Relaxed point defects in MgSc8S16H6 (C2)

Each is one defect in a periodic cell, named by the atoms that it adds and removes. Nearby atoms may have rearranged, and its site needn't be the most stable one. Unless it was free, the lattice is the bulk crystal's, which may come from another functional.

H in place of one Sc atom (H13Mg2S32Sc15, charge -1, atomic moments summing to 0.6 μB), loosely relaxed in r2SCAN:
62
Lattice="0 10.5568 0 10.8404 0 0.0271 -0.1217 0 -10.8671" pbc="T T T"
Mg -0.073 0.071 -10.835
S 4.109 1.46 -9.657
Sc 9.424 4.096 -9.625
S 1.124 4.225 -9.557
S 9.569 6.739 -9.616
Sc 4.051 9.376 -9.616
S 6.563 9.51 -9.606
S 6.792 4.076 -9.459
Sc 6.749 1.453 -9.383
S 9.331 1.535 -9.418
S 3.932 6.805 -9.423
S 1.394 9.337 -9.363
Sc 1.381 6.753 -9.346
H 3.53 2.342 -8.811
H 8.889 7.616 -8.844
H 6.746 7.11 -7.956
H 1.792 2.345 -7.305
S 9.215 4.05 -6.974
S 3.808 9.312 -6.954
Sc 9.285 1.395 -6.853
S 6.798 1.608 -6.886
Sc 6.531 4.133 -6.879
S 1.391 6.804 -6.861
Sc 3.942 6.642 -6.784
S 4.03 4.132 -6.693
S 6.554 6.728 -6.684
Sc 1.146 9.301 -6.741
S 1.097 1.419 -6.608
S 9.488 9.502 -6.631
H 10.017 4.942 -6.355
H 4.635 10.026 -6.174
H 0.54 4.83 -4.442
H 6.633 0.16 -4.192
S 9.589 1.489 -4.207
S 6.663 4.046 -4.228
S 4.03 6.735 -4.19
S 1.126 9.456 -4.182
Sc 4.082 4.125 -4.148
H 2.692 6.9 -4.103
Sc 9.411 9.421 -4.066
Sc 1.416 1.362 -3.963
S 3.887 1.592 -3.981
S 1.442 4.01 -3.861
S 9.566 6.872 -3.941
S 6.813 9.409 -3.922
H 6.919 5.317 -3.845
H 8.814 2.396 -3.568
H 7.422 2.393 -1.757
H 2.119 7.55 -1.8
Sc 3.995 1.525 -1.478
S 3.958 4.104 -1.479
S 6.916 6.847 -1.481
S 1.426 1.544 -1.399
Sc 9.379 6.839 -1.397
S 9.382 9.406 -1.419
Sc 6.757 9.347 -1.289
S 6.635 1.466 -1.175
Sc 1.355 4.116 -1.173
S 9.667 4.294 -1.229
S 1.241 6.747 -1.177
S 4.213 9.581 -1.223
Mg 5.479 5.44 -0.071

One H vacancy (H23Mg4S64Sc32, charge -1), relaxed in r2SCAN:
123
Lattice="-10.8404 10.5568 -0.0271 10.8404 10.5568 0.0271 -0.1217 10.5568 -10.8671" pbc="T T T"
Mg -5.583 15.927 -10.879
Mg -0.166 10.618 -10.831
Mg 5.299 15.89 -10.844
Mg -0.148 21.206 -10.849
Sc -1.463 14.65 -9.654
S -1.335 17.279 -9.683
Sc -6.917 19.856 -9.702
Sc 3.938 19.931 -9.675
S -6.75 22.504 -9.704
S 4.053 22.564 -9.677
Sc -1.42 25.312 -9.681
S 1.072 14.788 -9.569
S -4.37 20.045 -9.617
S 6.45 20.128 -9.566
S 1.126 25.277 -9.58
S -1.393 27.807 -9.641
S -7.034 17.318 -9.456
S -1.564 12.097 -9.402
S -4.085 14.647 -9.402
Sc 1.315 17.312 -9.365
S 3.876 17.358 -9.446
S -9.517 19.883 -9.419
S 1.331 19.892 -9.392
Sc -4.085 22.578 -9.391
S -1.537 22.641 -9.419
S -4.082 25.142 -9.414
Sc 1.123 27.825 -9.382
Sc 6.706 22.629 -9.345
H 3.176 23.47 -9.193
H 3.306 12.845 -9.053
H -2.087 18.167 -9.006
H 7.415 17.873 -7.521
H -3.649 18.134 -7.366
H 1.815 12.907 -7.29
H 1.822 23.418 -7.33
S -1.647 14.623 -6.982
S -7.067 19.845 -7.034
S 3.805 19.861 -6.998
S -1.625 25.119 -6.997
S -4.075 12.108 -6.874
Sc -7.036 17.199 -6.896
Sc 3.906 17.213 -6.884
S -9.518 17.364 -6.883
S 1.408 17.366 -6.873
Sc -1.562 22.477 -6.864
S -4.058 22.61 -6.893
Sc 1.121 9.299 -6.777
Sc -1.578 11.981 -6.825
Sc -4.307 14.609 -6.767
Sc 6.566 14.565 -6.77
Sc 1.151 19.864 -6.752
S 6.581 17.225 -6.684
S -1.365 9.534 -6.589
S 1.086 11.979 -6.641
S -6.801 14.74 -6.635
S 4.064 14.749 -6.625
S -4.356 17.262 -6.626
S -1.342 20.011 -6.609
S 1.106 22.521 -6.627
H -6.252 20.684 -6.371
H 4.622 20.733 -6.378
H -0.899 15.481 -6.264
H -0.925 25.988 -6.245
H -4.656 10.14 -4.615
H -10.13 15.43 -4.567
H -4.687 20.681 -4.574
H 0.7 15.425 -4.519
S 4.242 17.257 -4.255
S 1.249 9.444 -4.217
S -1.227 11.993 -4.184
S -4.206 14.735 -4.222
S 6.659 14.725 -4.211
S -6.648 17.25 -4.243
S 1.247 20.001 -4.205
S -1.228 22.501 -4.22
Sc -1.249 9.323 -4.061
Sc -6.705 14.592 -4.086
Sc 4.158 14.577 -4.075
S -1.458 6.811 -3.988
Sc 1.434 11.906 -4.017
S -6.924 12.085 -3.996
S 3.933 12.079 -3.99
Sc -3.964 17.197 -3.984
Sc 6.895 17.189 -4.04
Sc -1.255 19.811 -4.047
Sc 1.423 22.466 -3.994
S -3.912 9.286 -3.888
S -9.36 14.567 -3.878
S 1.504 14.565 -3.867
S -1.486 17.336 -3.918
S -3.913 19.845 -3.859
H 3.652 18.255 -3.564
H 3.525 7.605 -3.482
H 9.002 12.894 -3.46
H -1.693 12.94 -3.341
H -3.526 12.818 -1.972
H 1.942 7.582 -1.865
H 7.292 12.854 -1.933
H 1.991 18.075 -1.889
Sc -1.45 6.747 -1.491
S -4.016 6.772 -1.48
Sc -6.878 11.998 -1.5
Sc 3.982 11.996 -1.488
S -6.914 14.59 -1.459
S 3.946 14.589 -1.461
S -1.494 9.327 -1.448
S 1.415 12.037 -1.441
S -9.45 12.056 -1.441
S -4.031 17.344 -1.422
S -1.497 19.886 -1.441
S -1.223 4.225 -1.271
S -6.664 9.467 -1.327
S 4.187 9.472 -1.295
S -1.214 14.728 -1.317
Sc -1.44 17.273 -1.32
Sc 1.313 4.062 -1.187
S 1.196 6.702 -1.171
Sc -4.132 9.335 -1.227
Sc 6.73 9.344 -1.17
S -4.23 11.967 -1.203
S 6.622 11.985 -1.155
Sc 1.312 14.605 -1.195
S 1.21 17.237 -1.182
